Relaxed structures: P42/n Hf3Ge(100) on Fd-3m C(100)

1 cell of Hf3Ge(100) on 10 of C(100), with [001] along [01-3]; the film is strained by +4.3% and +3.4% in the plane and −2.7% along its normal. The learned potential PET-MAD placed the film on the substrate, for up to three pairs of terminations. DFT then relaxed up to 6 Å on each side of the interface, with the rest of the substrate held and the rest of the film rigid, and the same atoms of each slab alone.

The interface (160 C, 12 Ge, 20 H and 36 Hf atoms), relaxed in r2SCAN+rVV10:
228
Lattice="2.5165 5.0329 0 -10.0658 5.0329 0 0 0 43.2" pbc="T T F"
H -0.246 1.26 6.502
H -5.279 3.776 6.502
H -2.762 3.776 6.502
H -0.246 3.776 6.502
H -7.795 6.293 6.502
H -5.279 6.293 6.502
H -2.762 6.293 6.502
H -0.246 6.293 6.502
H -7.795 8.809 6.502
H -5.279 8.809 6.502
H -1.362 1.256 7.267
H -6.395 3.772 7.267
H -3.878 3.772 7.267
H -1.362 3.772 7.267
H 1.155 3.772 7.267
H -8.911 6.288 7.267
H -6.395 6.288 7.267
H -3.878 6.288 7.267
H -1.362 6.288 7.267
H -6.395 8.805 7.267
C -2.368 1.259 7.519
C 0.149 1.259 7.519
C -7.401 3.776 7.519
C -4.884 3.776 7.519
C -2.368 3.775 7.519
C 0.148 3.775 7.519
C -7.401 6.292 7.519
C -4.884 6.292 7.519
C -2.368 6.292 7.519
C -7.401 8.808 7.519
C -2.522 2.517 8.354
C -0.005 2.517 8.354
C -7.555 5.034 8.354
C -5.038 5.034 8.354
C -2.522 5.034 8.354
C -0.005 5.034 8.354
C 2.511 5.034 8.354
C -7.555 7.55 8.354
C -5.038 7.55 8.354
C -2.522 7.55 8.354
C -3.776 2.517 9.253
C -1.26 2.517 9.253
C 1.257 2.517 9.253
C -8.809 5.033 9.253
C -6.293 5.033 9.253
C -3.776 5.033 9.253
C -1.26 5.033 9.253
C 1.257 5.033 9.253
C -6.293 7.55 9.253
C -3.776 7.55 9.253
C -1.258 1.258 10.136
C -6.291 3.775 10.136
C -3.774 3.775 10.136
C -1.258 3.775 10.136
C 1.259 3.774 10.136
C -8.807 6.291 10.136
C -6.291 6.291 10.136
C -3.774 6.291 10.136
C -1.258 6.291 10.136
C -6.291 8.807 10.136
C -2.517 1.258 11.024
C 0 1.258 11.024
C -7.549 3.774 11.024
C -5.033 3.774 11.024
C -2.517 3.774 11.024
C 0 3.774 11.024
C -7.55 6.291 11.024
C -5.033 6.291 11.024
C -2.517 6.291 11.024
C -7.55 8.807 11.024
C 0 0 11.91
C -5.033 2.517 11.91
C -2.517 2.517 11.91
C 0 2.517 11.91
C -7.549 5.033 11.91
C -5.033 5.033 11.91
C -2.517 5.033 11.91
C 0 5.033 11.91
C -7.549 7.549 11.91
C -5.033 7.549 11.91
C -3.775 2.517 12.8
C -1.258 2.517 12.8
C 1.258 2.517 12.8
C -8.808 5.033 12.8
C -6.291 5.033 12.8
C -3.775 5.033 12.8
C -1.258 5.033 12.8
C 1.258 5.033 12.8
C -6.291 7.549 12.8
C -3.775 7.549 12.8
C -1.258 1.258 13.689
C -6.291 3.775 13.689
C -3.775 3.775 13.689
C -1.258 3.775 13.689
C 1.258 3.775 13.689
C -8.808 6.291 13.689
C -6.291 6.291 13.689
C -3.775 6.291 13.689
C -1.258 6.291 13.689
C -6.291 8.808 13.689
C -2.516 1.258 14.579
C 0 1.258 14.579
C -7.549 3.775 14.579
C -5.033 3.775 14.579
C -2.517 3.775 14.579
C 0 3.775 14.579
C -7.549 6.291 14.579
C -5.033 6.291 14.579
C -2.517 6.291 14.579
C -7.549 8.808 14.579
C 0 0 15.469
C -5.033 2.517 15.469
C -2.517 2.517 15.469
C 0 2.517 15.469
C -7.549 5.033 15.469
C -5.033 5.033 15.469
C -2.517 5.033 15.469
C 0 5.033 15.469
C -7.549 7.549 15.469
C -5.033 7.549 15.469
C -3.775 2.517 16.358
C -1.258 2.517 16.358
C 1.258 2.517 16.358
C -8.808 5.033 16.358
C -6.291 5.033 16.358
C -3.775 5.033 16.358
C -1.258 5.033 16.358
C 1.258 5.033 16.358
C -6.291 7.549 16.358
C -3.775 7.549 16.358
C -1.26 1.26 17.241
C -6.288 3.773 17.244
C -3.773 3.773 17.246
C -1.264 3.778 17.241
C 1.254 3.765 17.244
C -6.291 6.3 17.25
C -3.769 6.29 17.243
C -1.255 6.29 17.246
C -8.808 6.283 17.258
C -6.29 8.819 17.259
C -0.016 1.236 18.139
C -2.515 1.279 18.127
C -5.027 3.75 18.123
C -7.535 3.8 18.148
C -2.518 3.795 18.146
C -0.014 3.758 18.116
C -5.022 6.306 18.117
C -2.509 6.268 18.144
C -7.543 6.295 18.169
C -7.56 8.806 18.153
C -5.025 5.028 18.948
C -0.044 2.469 19.007
C -2.529 2.587 19.035
C -0.006 5.037 18.953
C -2.507 7.47 19.035
C -4.999 7.598 19.014
C -7.509 5.047 19.083
C -2.514 5.031 19.082
C 2.489 5.018 19.053
C -7.552 7.557 19.05
C 1.185 2.506 19.911
C -6.179 5.026 19.935
C -3.855 5.024 19.922
C -1.166 5.032 19.924
C 1.154 5.029 19.934
C -3.754 7.54 19.933
C -6.221 7.584 19.936
C -3.773 2.51 19.962
C -1.292 2.527 19.952
C -8.819 5.03 19.955
C -5.889 3.758 20.746
C -1.724 1.289 20.82
C -4.207 3.75 20.764
C -0.907 3.774 20.768
C 0.857 3.759 20.768
C -8.885 6.303 20.764
C -5.783 6.262 20.791
C -4.171 6.292 20.787
C -0.827 6.305 20.813
C -6.224 8.829 20.849
Hf -7.402 7.237 21.916
Hf -2.52 5.164 21.969
Hf -0.1 0.129 22.063
Hf -7.214 3.682 22.61
Hf -0.12 3.265 22.87
Ge -4.347 3.488 22.892
Hf -2.642 1.333 23.357
Hf -5.303 5.847 23.91
Ge -8.317 5.884 24.017
Hf -7.228 8.457 24.633
Hf -2.367 4.046 24.88
Hf -3.116 7.639 25.111
Ge 0.323 4.349 25.486
Hf -0.377 1.538 25.653
Hf -7.437 5.066 26.374
Ge -5.591 7.237 26.421
Hf -0.915 6.544 26.832
Hf -4.108 5.029 27.113
Hf -7.763 8.77 27.491
Hf -1.003 3.599 27.935
Ge -9.139 6.351 28.144
Hf -3.74 8.107 28.24
Hf -6.363 6.378 29.012
Ge -3.479 3.094 29.105
Hf -1.549 0.822 29.312
Hf -2.345 5.708 29.753
Hf -8.513 4.413 30.128
Hf 0.846 2.91 30.413
Ge -4.47 7.208 30.853
Hf -5.136 4.362 30.973
Hf -2.273 2.921 31.579
Ge -0.393 5.163 31.693
Hf -7.013 6.845 32.127
Hf -0.233 0.181 32.404
Hf -2.853 5.935 32.824
Ge -4.242 3.46 33.41
Hf -4.725 8.579 33.376
Hf 0.055 3.116 33.523
Ge -8.386 5.877 34.34
Hf -0.093 6.264 34.347
Hf -5.349 5.702 34.6
Hf -7.347 8.441 35.168
Hf -2.262 4.156 35.286
Hf -2.908 7.434 35.579
Hf -0.194 1.536 36.182
Ge 0.344 4.285 36.193
Hf -7.375 5.077 36.642
Ge -5.376 7.425 36.71

The strained slab of P42/n Hf3Ge(100) alone (12 Ge and 36 Hf atoms), relaxed in r2SCAN+rVV10:
48
Lattice="2.5165 5.0329 0 -10.0658 5.0329 0 0 0 28" pbc="T T F"
Hf -7.165 7.159 6.55
Hf -0.07 0.062 6.748
Hf -2.74 5.969 7.383
Ge -4.225 3.476 7.513
Hf -4.616 8.596 7.46
Hf 0.131 3.155 7.624
Hf 0.042 6.227 8.317
Ge -8.289 5.925 8.635
Hf -5.363 5.811 8.705
Hf -7.167 8.481 9.237
Hf -2.272 3.933 9.673
Hf -3.095 7.75 9.935
Ge 0.416 4.243 10.287
Hf -0.288 1.468 10.415
Hf -7.421 5.072 11.073
Ge -5.596 7.239 11.187
Hf -0.872 6.494 11.579
Hf -4.075 4.999 11.876
Hf -7.73 8.74 12.254
Hf -0.97 3.569 12.698
Ge -9.106 6.321 12.906
Hf -3.707 8.077 13.003
Hf -6.33 6.348 13.774
Ge -3.446 3.064 13.868
Hf -1.516 0.792 14.074
Hf -2.312 5.678 14.515
Hf -8.48 4.383 14.89
Hf 0.879 2.88 15.175
Ge -4.438 7.178 15.616
Hf -5.103 4.332 15.735
Hf -2.24 2.891 16.342
Ge -0.36 5.133 16.456
Hf -6.98 6.815 16.89
Hf -0.201 0.152 17.167
Hf -2.821 5.905 17.587
Hf -4.692 8.549 18.139
Ge -4.21 3.43 18.173
Hf 0.088 3.086 18.285
Ge -8.354 5.848 19.102
Hf -0.06 6.234 19.11
Hf -5.316 5.672 19.363
Hf -7.314 8.411 19.931
Hf -2.23 4.126 20.049
Hf -2.876 7.404 20.342
Hf -0.162 1.506 20.945
Ge 0.377 4.255 20.955
Hf -7.343 5.047 21.405
Ge -5.343 7.395 21.473

The strained slab of P42/n Hf3Ge(100) alone (12 Ge and 36 Hf atoms), relaxed in r2SCAN+rVV10:
48
Lattice="2.5165 5.0329 0 -10.0658 5.0329 0 0 0 28.8" pbc="T T F"
Ge -2.943 3.391 6.799
Hf -2.237 6.085 6.884
Hf -9.695 5.504 7.534
Hf -0.187 3.521 7.678
Hf -5.188 4.32 8.213
Hf -7.18 7.011 8.426
Ge -4.267 6.99 8.41
Hf -2.426 1.435 8.717
Hf -2.459 4.598 9.431
Ge 1.755 4.282 9.615
Hf -7.879 4.226 9.706
Hf 0.346 1.826 10.215
Hf -2.327 7.375 10.659
Hf -5.573 6.135 10.865
Ge -2.138 2.598 11.326
Hf -0.284 4.848 11.476
Hf -7.446 8.469 12.05
Ge -8.114 5.625 12.175
Hf -3.369 4.886 12.613
Hf -6.592 3.377 12.888
Hf -0.181 2.085 13.266
Hf -3.487 1.947 13.71
Ge 0.959 4.699 13.919
Hf -6.224 6.455 14.015
Hf -8.847 4.726 14.787
Ge -3.447 6.474 14.88
Hf -1.516 4.203 15.087
Hf -4.829 4.056 15.528
Hf -8.481 7.793 15.903
Hf -1.638 1.258 16.188
Ge -6.955 5.556 16.628
Hf -5.104 7.743 16.748
Hf -2.211 6.325 17.326
Ge -2.835 3.527 17.45
Hf -9.517 5.18 17.988
Hf -0.143 3.586 18.232
Hf -5.322 4.281 18.573
Hf -7.176 6.913 19.127
Ge -4.219 6.87 19.199
Hf -2.384 1.488 19.289
Hf -2.589 4.659 20.1
Hf -7.86 4.147 20.33
Ge 1.828 4.173 20.399
Hf 0.31 1.731 20.783
Hf -4.705 2.545 21.053
Hf -5.38 5.614 21.264
Hf -0.238 5.093 21.9
Ge -2.003 2.702 21.961

The interface (160 C, 12 Ge, 20 H and 36 Hf atoms), relaxed in r2SCAN+rVV10:
228
Lattice="2.5165 5.0329 0 -10.0658 5.0329 0 0 0 44.8" pbc="T T F"
H -0.246 1.26 7.234
H -5.279 3.776 7.234
H -2.762 3.776 7.234
H -0.246 3.776 7.234
H -7.795 6.293 7.234
H -5.279 6.293 7.234
H -2.762 6.293 7.234
H -0.246 6.293 7.234
H -7.795 8.809 7.234
H -5.279 8.809 7.234
H -1.362 1.256 7.999
H -6.395 3.772 7.999
H -3.878 3.772 7.999
H -1.362 3.772 7.999
H 1.155 3.772 7.999
H -8.911 6.288 7.999
H -6.395 6.288 7.999
H -3.878 6.288 7.999
H -1.362 6.288 7.999
H -6.395 8.805 7.999
C -2.368 1.259 8.251
C 0.149 1.259 8.251
C -7.401 3.776 8.251
C -4.884 3.776 8.251
C -2.368 3.775 8.251
C 0.148 3.775 8.251
C -7.401 6.292 8.251
C -4.884 6.292 8.251
C -2.368 6.292 8.251
C -7.401 8.808 8.251
C -2.522 2.517 9.086
C -0.005 2.517 9.086
C -7.555 5.034 9.086
C -5.038 5.034 9.086
C -2.522 5.034 9.086
C -0.005 5.034 9.086
C 2.511 5.034 9.086
C -7.555 7.55 9.086
C -5.038 7.55 9.086
C -2.522 7.55 9.086
C -3.776 2.517 9.985
C -1.26 2.517 9.985
C 1.257 2.517 9.985
C -8.809 5.033 9.985
C -6.293 5.033 9.985
C -3.776 5.033 9.985
C -1.26 5.033 9.985
C 1.257 5.033 9.985
C -6.293 7.55 9.985
C -3.776 7.55 9.985
C -1.258 1.258 10.868
C -6.291 3.775 10.868
C -3.774 3.775 10.868
C -1.258 3.775 10.868
C 1.259 3.774 10.868
C -8.807 6.291 10.868
C -6.291 6.291 10.868
C -3.774 6.291 10.868
C -1.258 6.291 10.868
C -6.291 8.807 10.868
C -2.517 1.258 11.756
C 0 1.258 11.756
C -7.549 3.774 11.756
C -5.033 3.774 11.756
C -2.517 3.774 11.756
C 0 3.774 11.756
C -7.55 6.291 11.756
C -5.033 6.291 11.756
C -2.517 6.291 11.756
C -7.55 8.807 11.756
C 0 0 12.642
C -5.033 2.517 12.642
C -2.517 2.517 12.642
C 0 2.517 12.642
C -7.549 5.033 12.642
C -5.033 5.033 12.642
C -2.517 5.033 12.642
C 0 5.033 12.642
C -7.549 7.549 12.642
C -5.033 7.549 12.642
C -3.775 2.517 13.532
C -1.258 2.517 13.532
C 1.258 2.517 13.532
C -8.808 5.033 13.532
C -6.291 5.033 13.532
C -3.775 5.033 13.532
C -1.258 5.033 13.532
C 1.258 5.033 13.532
C -6.291 7.549 13.532
C -3.775 7.549 13.532
C -1.258 1.258 14.422
C -6.291 3.775 14.422
C -3.775 3.775 14.422
C -1.258 3.775 14.422
C 1.258 3.775 14.422
C -8.808 6.291 14.422
C -6.291 6.291 14.422
C -3.775 6.291 14.422
C -1.258 6.291 14.422
C -6.291 8.808 14.422
C -2.516 1.258 15.311
C 0 1.258 15.311
C -7.549 3.775 15.311
C -5.033 3.775 15.311
C -2.517 3.775 15.311
C 0 3.775 15.311
C -7.549 6.291 15.311
C -5.033 6.291 15.311
C -2.517 6.291 15.311
C -7.549 8.808 15.311
C 0 0 16.201
C -5.033 2.517 16.201
C -2.517 2.517 16.201
C 0 2.517 16.201
C -7.549 5.033 16.201
C -5.033 5.033 16.201
C -2.517 5.033 16.201
C 0 5.033 16.201
C -7.549 7.549 16.201
C -5.033 7.549 16.201
C -3.775 2.517 17.091
C -1.258 2.517 17.091
C 1.258 2.517 17.091
C -8.808 5.033 17.091
C -6.291 5.033 17.091
C -3.775 5.033 17.091
C -1.258 5.033 17.091
C 1.258 5.033 17.091
C -6.291 7.549 17.091
C -3.775 7.549 17.091
C -1.255 1.258 17.97
C -6.299 3.772 17.978
C -3.777 3.765 17.986
C -1.259 3.784 17.973
C 1.267 3.772 17.973
C -8.806 6.291 17.981
C -6.296 6.296 17.979
C -3.776 6.282 17.985
C -1.263 6.301 17.987
C -6.293 8.808 17.983
C 0.003 1.24 18.848
C 0.008 3.8 18.831
C -2.508 1.28 18.862
C -5.049 3.749 18.869
C -7.554 3.794 18.871
C -2.512 3.778 18.885
C -7.546 6.316 18.893
C -5.049 6.279 18.855
C -2.522 6.285 18.899
C -7.541 8.779 18.887
C 0.01 2.533 19.652
C -5.061 4.977 19.732
C 0.021 5.085 19.731
C -5.05 7.553 19.71
C -2.502 2.526 19.778
C -2.511 5.021 19.789
C -7.551 5.11 19.781
C -2.554 7.539 19.807
C -7.543 9.991 19.755
C -7.546 7.549 19.856
C -1.158 2.522 20.619
C -3.818 4.996 20.633
C -3.79 2.514 20.69
C 1.169 2.535 20.652
C -8.809 5.049 20.671
C -6.29 5.037 20.704
C -1.201 5.035 20.664
C 1.268 5.033 20.654
C -6.207 7.562 20.73
C -3.87 7.55 20.663
C -9.24 6.322 21.409
C -4.161 6.252 21.434
C -0.859 1.259 21.45
C -6.705 3.764 21.542
C -3.838 3.796 21.544
C -0.824 3.783 21.48
C 0.837 3.79 21.477
C -5.89 8.845 21.539
C -1.241 6.24 21.556
C -5.817 6.28 21.567
Hf -2.467 2.576 22.704
Ge -2.709 6.306 22.904
Hf -5.136 4.672 23.104
Hf -9.712 5.722 23.351
Hf -0.323 4.553 23.616
Ge -8.254 8.048 23.554
Hf -5.31 8.18 23.642
Ge -1.613 1.661 25.075
Hf -7.405 6.045 25.1
Hf -1.96 6.83 25.248
Ge -5.746 4.02 25.83
Hf -7.605 9.362 25.873
Hf -2.695 4.013 25.973
Hf -4.667 6.552 26.53
Hf 0.352 2.103 26.947
Hf -0.375 5.65 27.35
Ge -7.042 7.348 27.656
Hf -7.685 4.572 27.779
Hf -4.82 3.132 28.383
Ge -2.971 5.321 28.508
Hf 1.774 4.582 28.946
Hf -1.449 3.073 29.221
Hf -5.104 6.814 29.599
Hf -8.41 6.676 30.044
Ge -6.481 4.395 30.252
Hf -1.081 6.151 30.348
Hf -3.704 4.422 31.12
Ge -0.82 1.138 31.213
Hf -6.439 8.932 31.42
Hf 0.314 3.752 31.861
Hf -3.338 7.489 32.236
Hf -6.561 5.987 32.521
Ge -1.814 5.263 32.951
Hf -2.495 2.405 33.059
Hf 0.414 0.941 33.713
Ge -7.789 8.211 33.809
Hf -4.324 4.953 34.269
Hf -5.099 8.313 34.528
Hf -0.203 4.002 34.883
Ge -1.62 1.542 35.51
Hf -2.042 6.662 35.46
Hf -7.319 6.193 35.735
Hf -7.534 9.323 36.449
Ge -5.646 4 36.61
Hf -2.743 3.89 36.657
Hf -4.598 6.55 37.008
Hf 0.272 2.342 37.343
Hf -0.205 5.285 37.589

The strained slab of P42/n Hf3Ge(100) alone (12 Ge and 36 Hf atoms), relaxed in r2SCAN+rVV10:
48
Lattice="2.5165 5.0329 0 -10.0658 5.0329 0 0 0 28" pbc="T T F"
Hf -2.697 2.327 6.679
Ge -2.18 4.948 6.663
Hf 0.191 0.849 7.05
Ge -7.852 8.191 6.987
Hf -4.718 5.079 7.663
Hf -5.244 8.304 7.926
Hf -0.129 3.976 8.102
Hf -2.21 6.747 8.7
Ge -1.667 1.516 8.938
Hf -7.498 6.217 8.91
Hf -7.581 9.337 9.715
Hf -2.806 3.884 9.836
Ge -5.814 3.987 9.839
Hf -4.698 6.54 10.412
Hf 0.23 2.175 10.859
Hf -0.564 5.611 11.129
Ge -7.154 7.308 11.554
Hf -7.804 4.508 11.665
Hf -4.939 3.068 12.269
Ge -3.091 5.257 12.394
Hf 1.655 4.518 12.832
Hf -1.569 3.009 13.107
Hf -5.224 6.75 13.485
Hf -8.53 6.612 13.93
Ge -6.6 4.331 14.138
Hf -1.201 6.087 14.234
Hf -3.824 4.358 15.006
Ge -0.94 1.074 15.099
Hf -6.559 8.868 15.306
Hf 0.194 3.688 15.747
Hf -3.458 7.425 16.122
Hf -6.681 5.923 16.407
Ge -1.934 5.199 16.837
Hf -2.615 2.341 16.945
Hf 0.294 0.876 17.599
Ge -7.909 8.147 17.695
Hf -4.444 4.888 18.155
Hf -5.218 8.249 18.414
Hf -0.323 3.938 18.769
Hf -2.162 6.598 19.346
Ge -1.739 1.478 19.396
Hf -7.439 6.129 19.621
Hf -7.653 9.258 20.335
Hf -2.863 3.826 20.543
Ge -5.765 3.936 20.496
Hf -4.717 6.486 20.894
Hf 0.152 2.278 21.229
Hf -0.324 5.221 21.475
